Relaxed structures from a DFT study of these cases:
- atomic C on the Co/Si-terminated CoSi(100) surface; 1.3 C atoms/nm²
- subsurface interstitial C under the Co/Si-terminated CoSi(100) surface; 1.3 C atoms/nm²
- inward diffusion of C at the Co/Si-terminated CoSi(100) surface; 1.3 C atoms/nm²
- outward diffusion of C at the Co/Si-terminated CoSi(100) surface; 1.3 C atoms/nm²
- the transition state for diffusion of C into the Co/Si-terminated CoSi(100) surface; 1.3 C atoms/nm²

They can include metastable forms, forms that only their symmetry keeps from distorting, and reference structures, such as a clean host or a free molecule. Many lattices were held, and may come from another functional. Learned potentials proposed many of the starting structures, and made any amorphous part.

A slab (1 C, 40 Co and 40 Si atoms), relaxed in rev-vdW-DF2 with the first 24 atoms held:
81
Lattice="8.833 0 0 0 8.833 0 0 0 23.3" pbc="T T F"
Co 3.776 1.568 5.5
Co 8.193 1.568 5.5
Co 3.776 5.985 5.5
Co 8.193 5.985 5.5
Si 2.903 3.722 5.555
Si 7.319 3.722 5.555
Si 2.903 8.139 5.555
Si 7.319 8.139 5.555
Si 1.514 1.514 6.374
Si 5.93 1.514 6.374
Co 0.64 3.776 6.428
Co 5.056 3.776 6.428
Si 1.514 5.93 6.374
Si 5.93 5.93 6.374
Co 0.64 8.193 6.428
Co 5.056 8.193 6.428
Co 2.848 2.848 7.708
Co 7.265 2.848 7.708
Co 2.848 7.265 7.708
Co 7.265 7.265 7.708
Si 3.722 0.695 7.763
Si 8.139 0.695 7.763
Si 3.722 5.111 7.763
Si 8.139 5.111 7.763
Co 1.566 0.637 8.647
Co 5.992 0.641 8.644
Si 0.671 2.89 8.56
Si 5.096 2.891 8.571
Co 1.563 5.037 8.618
Co 6.003 5.039 8.637
Si 0.691 7.313 8.571
Si 5.129 7.31 8.559
Co 3.75 1.555 9.948
Co 3.835 5.937 9.872
Co 8.191 6.005 9.932
Si 2.968 8.121 9.886
Co 8.181 1.55 9.954
Si 2.905 3.718 9.981
Si 7.303 3.714 9.984
Si 7.328 8.149 10.001
Si 1.486 5.854 10.749
Si 5.922 1.526 10.793
Si 1.496 1.592 10.77
Co 0.605 3.778 10.845
Co 5.055 3.759 10.846
Si 5.929 5.935 10.811
Co 5.058 8.192 10.846
Co 0.737 8.224 10.943
Co 2.928 7.026 11.919
Si 3.74 0.793 12.245
Co 2.762 2.882 12.187
Co 7.205 2.889 12.155
Si 8.11 5.146 12.219
Co 7.262 7.315 12.157
Si 8.054 0.741 12.252
Si 3.74 4.995 12.282
C 2.138 8.531 12.341
Si 5.087 7.334 13.016
Co 5.925 0.7 13.051
Si 5.085 2.937 13.067
Si 0.58 3.054 13.091
Co 1.532 5.136 13.068
Co 5.969 5.108 13.055
Si 0.686 7.327 13.112
Co 1.335 0.914 13.296
Co 3.653 6.09 14.346
Co 3.652 1.641 14.394
Co 8.036 1.679 14.398
Co 8.076 6.051 14.365
Si 2.801 3.806 14.64
Si 7.237 3.828 14.626
Si 7.233 8.223 14.599
Si 2.804 8.293 14.989
Co 5.014 3.872 15.144
Co 5.012 8.27 15.101
Si 5.805 1.653 15.245
Co 0.597 3.914 15.23
Si 5.817 6.082 15.206
Co 0.593 8.286 15.193
Si 1.416 6.088 15.256
Si 1.331 1.732 15.444

A slab (1 C, 40 Co and 40 Si atoms), relaxed in rev-vdW-DF2 with the first 24 atoms held:
81
Lattice="8.833 0 0 0 8.833 0 0 0 23.3" pbc="T T F"
Co 3.776 1.568 5.5
Co 8.193 1.568 5.5
Co 3.776 5.985 5.5
Co 8.193 5.985 5.5
Si 2.903 3.722 5.555
Si 7.319 3.722 5.555
Si 2.903 8.139 5.555
Si 7.319 8.139 5.555
Si 1.514 1.514 6.374
Si 5.93 1.514 6.374
Co 0.64 3.776 6.428
Co 5.056 3.776 6.428
Si 1.514 5.93 6.374
Si 5.93 5.93 6.374
Co 0.64 8.193 6.428
Co 5.056 8.193 6.428
Co 2.848 2.848 7.708
Co 7.265 2.848 7.708
Co 2.848 7.265 7.708
Co 7.265 7.265 7.708
Si 3.722 0.695 7.763
Si 8.139 0.695 7.763
Si 3.722 5.111 7.763
Si 8.139 5.111 7.763
Co 5.993 0.64 8.643
Si 0.672 2.89 8.559
Si 5.096 2.89 8.57
Co 1.563 5.038 8.618
Co 6.003 5.038 8.636
Si 0.692 7.316 8.573
Si 5.13 7.311 8.56
Co 1.566 0.634 8.651
Co 3.749 1.553 9.948
Co 8.181 1.55 9.948
Co 3.839 5.937 9.868
Co 8.194 6.008 9.931
Si 2.965 8.119 9.891
Si 2.905 3.717 9.979
Si 7.304 3.714 9.982
Si 7.336 8.151 10.003
Si 1.484 5.857 10.749
Si 5.925 1.526 10.789
Si 1.493 1.597 10.773
Co 0.604 3.779 10.841
Co 5.057 3.758 10.842
Si 5.929 5.933 10.81
Co 5.061 8.19 10.843
Co 0.746 8.241 10.981
Co 2.936 7.009 11.913
Si 8.052 0.74 12.249
Si 3.752 0.801 12.236
Co 2.764 2.882 12.184
Co 7.205 2.889 12.151
Si 8.11 5.144 12.218
Co 7.259 7.308 12.152
Si 3.744 4.986 12.282
C 2.191 8.502 12.416
Co 5.926 0.7 13.049
Si 5.094 7.332 13.015
Si 5.087 2.934 13.066
Si 0.577 3.052 13.087
Co 1.531 5.131 13.068
Co 5.97 5.103 13.056
Si 0.681 7.319 13.116
Co 1.322 0.906 13.271
Co 3.655 6.086 14.34
Co 3.645 1.639 14.391
Co 8.031 1.679 14.395
Co 8.073 6.046 14.366
Si 2.797 3.803 14.638
Si 7.234 3.825 14.631
Si 7.231 8.221 14.596
Si 2.799 8.28 14.985
Co 5.01 3.87 15.141
Co 5.009 8.269 15.097
Si 5.801 1.65 15.243
Co 0.594 3.907 15.229
Si 5.816 6.079 15.206
Co 0.587 8.284 15.193
Si 1.414 6.081 15.256
Si 1.33 1.722 15.42

A slab (1 C, 40 Co and 40 Si atoms), relaxed in rev-vdW-DF2 with the first 24 atoms held:
81
Lattice="8.833 0 0 0 8.833 0 0 0 23.3" pbc="T T F"
Co 3.776 1.568 5.5
Co 8.193 1.568 5.5
Co 3.776 5.985 5.5
Co 8.193 5.985 5.5
Si 2.903 3.722 5.555
Si 7.319 3.722 5.555
Si 2.903 8.139 5.555
Si 7.319 8.139 5.555
Si 1.514 1.514 6.374
Si 5.93 1.514 6.374
Co 0.64 3.776 6.428
Co 5.056 3.776 6.428
Si 1.514 5.93 6.374
Si 5.93 5.93 6.374
Co 0.64 8.193 6.428
Co 5.056 8.193 6.428
Co 2.848 2.848 7.708
Co 7.265 2.848 7.708
Co 2.848 7.265 7.708
Co 7.265 7.265 7.708
Si 3.722 0.695 7.763
Si 8.139 0.695 7.763
Si 3.722 5.111 7.763
Si 8.139 5.111 7.763
Co 1.575 0.631 8.637
Co 5.996 0.635 8.625
Si 0.691 2.894 8.569
Si 5.103 2.894 8.563
Co 1.575 5.05 8.64
Co 5.991 5.047 8.628
Si 0.687 7.309 8.566
Si 5.104 7.308 8.561
Co 3.771 1.561 9.915
Co 8.202 1.555 9.923
Co 3.767 5.973 9.929
Co 8.199 5.965 9.919
Si 2.896 3.712 9.978
Si 7.326 3.711 9.97
Si 2.898 8.124 9.972
Si 7.328 8.125 9.967
Si 1.503 1.49 10.812
Si 5.946 1.513 10.764
Co 0.64 3.759 10.848
Co 5.056 3.764 10.827
Si 1.511 5.931 10.809
Si 5.934 5.918 10.768
Co 0.642 8.169 10.842
Co 5.072 8.186 10.808
Si 3.764 0.715 12.137
Co 2.822 2.833 12.127
Co 7.259 2.836 12.122
Co 7.26 7.243 12.109
Co 2.879 7.31 12.148
Si 8.152 0.662 12.199
Si 3.702 5.091 12.192
Si 8.133 5.088 12.203
Si 5.11 7.279 12.938
Co 6.014 0.645 12.993
Si 0.688 2.875 13.019
Si 5.118 2.904 12.992
Co 1.556 5.065 13.023
Co 5.966 5.071 13.008
Si 0.672 7.295 13.047
Co 1.584 0.59 13.105
C 3.254 8.465 13.799
Co 3.747 1.575 14.258
Co 8.108 1.558 14.313
Co 3.663 5.964 14.333
Co 8.069 5.983 14.335
Si 7.287 3.726 14.523
Si 2.857 3.719 14.559
Si 7.194 8.154 14.598
Co 4.884 8.246 14.969
Co 0.644 3.748 15.142
Co 5.072 3.787 15.105
Si 1.412 1.563 15.225
Si 5.878 1.585 15.186
Si 1.387 5.941 15.186
Si 5.816 6.025 15.158
Co 0.545 8.184 15.178
Si 2.739 8.005 15.597

A slab (1 C, 40 Co and 40 Si atoms), relaxed in rev-vdW-DF2 with the first 24 atoms held:
81
Lattice="8.833 0 0 0 8.833 0 0 0 23.3" pbc="T T F"
Co 3.776 1.568 5.5
Co 8.193 1.568 5.5
Co 3.776 5.985 5.5
Co 8.193 5.985 5.5
Si 2.903 3.722 5.555
Si 7.319 3.722 5.555
Si 2.903 8.139 5.555
Si 7.319 8.139 5.555
Si 1.514 1.514 6.374
Si 5.93 1.514 6.374
Co 0.64 3.776 6.428
Co 5.056 3.776 6.428
Si 1.514 5.93 6.374
Si 5.93 5.93 6.374
Co 0.64 8.193 6.428
Co 5.056 8.193 6.428
Co 2.848 2.848 7.708
Co 7.265 2.848 7.708
Co 2.848 7.265 7.708
Co 7.265 7.265 7.708
Si 3.722 0.695 7.763
Si 8.139 0.695 7.763
Si 3.722 5.111 7.763
Si 8.139 5.111 7.763
Co 1.58 0.644 8.63
Co 5.975 0.625 8.618
Si 0.686 2.893 8.58
Si 5.109 2.898 8.556
Co 1.573 5.046 8.637
Co 6.001 5.044 8.643
Si 0.694 7.318 8.574
Si 5.098 7.299 8.553
Co 8.175 1.536 9.922
Co 3.787 1.569 9.914
Co 3.786 5.957 9.919
Co 8.196 5.983 9.939
Si 7.311 8.124 9.934
Si 2.916 3.716 9.981
Si 7.332 3.708 10.007
Si 2.896 8.128 9.963
Si 1.519 1.523 10.802
Si 5.932 1.519 10.762
Co 5.103 3.739 10.85
Si 1.529 5.932 10.776
Si 5.943 5.93 10.798
Co 0.666 8.205 10.827
Co 5.032 8.155 10.803
Co 0.647 3.77 10.857
C 7.495 0.568 11.593
Co 2.89 2.853 12.127
Co 2.894 7.251 12.098
Co 7.263 7.361 12.091
Si 3.813 0.701 12.163
Co 7.352 2.827 12.231
Si 3.759 5.088 12.19
Si 8.159 5.126 12.22
Si 0.765 7.302 12.935
Co 6.011 0.62 13.02
Co 1.75 0.686 13.009
Si 0.746 2.925 13.041
Si 5.175 2.873 13.042
Co 1.612 5.103 13.016
Co 6.004 5.085 13.017
Si 5.133 7.296 13.026
Si 8.408 0.717 13.157
Co 3.724 1.585 14.33
Co 3.717 5.981 14.323
Co 8.155 6.105 14.324
Si 2.96 3.754 14.525
Si 2.851 8.145 14.506
Si 7.36 3.985 14.597
Co 7.873 1.826 14.941
Si 7.192 8.184 15.045
Co 0.573 8.366 14.954
Co 0.74 3.869 15.108
Si 1.469 6.101 15.148
Si 1.449 1.674 15.207
Co 5.165 3.68 15.172
Si 5.851 5.963 15.232
Co 4.989 8.107 15.166
Si 5.69 1.41 15.389
